Relaxed crystal structures

Nd3Ge2Si4N11 (P4bm), relaxed in r2SCAN:
{"group": "P4bm", "cell": {"a": 10.228, "c": 4.946}, "sites": [["Nd", "2a", 0, 0, 0], ["Nd", "4c", 0.678, 0.178, 0.0024], ["Ge", "4c", 0.123, 0.623, 0.0581], ["Si", "8d", 0.2015, 0.0857, 0.5456], ["N", "8d", 0.2155, 0.0851, 0.1974], ["N", "8d", 0.0719, 0.181, 0.6608], ["N", "4c", 0.162, 0.662, 0.6972], ["N", "2b", 0.5, 0, 0.0861]]}

Nd3Si6N11 (P4bm), relaxed in HSEsol:
{"group": "P4bm", "cell": {"a": 10.018, "c": 4.825}, "sites": [["Nd", "2a", 0, 0, 0], ["Nd", "4c", 0.6819, 0.1819, 0.0182], ["Si", "4c", 0.1176, 0.6176, 0.0562], ["Si", "8d", 0.2089, 0.0791, 0.546], ["N", "8d", 0.2287, 0.0764, 0.1917], ["N", "8d", 0.0796, 0.1797, 0.6587], ["N", "4c", 0.1533, 0.6533, 0.7095], ["N", "2b", 0.5, 0, 0.0853]]}

Nd3Si6N11 (P-421m), relaxed in r2SCAN:
{"group": "P-42_1m", "cell": {"a": 10.068, "c": 4.952}, "sites": [["Nd", "2a", 0, 0, 0], ["Nd", "4e", 0.6777, 0.1777, 0.9833], ["Si", "4e", 0.1162, 0.6162, 0.0594], ["Si", "8f", 0.2046, 0.0819, 0.4496], ["N", "8f", 0.2497, 0.0559, 0.1158], ["N", "8f", 0.0643, 0.1754, 0.3889], ["N", "4e", 0.1797, 0.6797, 0.3658], ["N", "2c", 0, 0.5, 0.1133]]}

Nd3Si6N11 (P21/c), relaxed in r2SCAN:
{"group": "P2_1/c", "cell": {"a": 4.825, "b": 10.2, "c": 9.944, "beta": 89.33}, "sites": [["Nd", "2a", 0, 0, 0], ["Nd", "4e", 0.9159, 0.1801, 0.6798], ["Si", "4e", 0.964, 0.1164, 0.3839], ["Si", "4e", 0.4698, 0.0727, 0.2115], ["Si", "4e", 0.4431, 0.2947, 0.4158], ["N", "4e", 0.1118, 0.0785, 0.231], ["N", "4e", 0.0933, 0.263, 0.4388], ["N", "4e", 0.6224, 0.1591, 0.3455], ["N", "4e", 0.5769, 0.1497, 0.0649], ["N", "4e", 0.5525, 0.9091, 0.2133], ["N", "2c", 0, 0, 0.5]]}
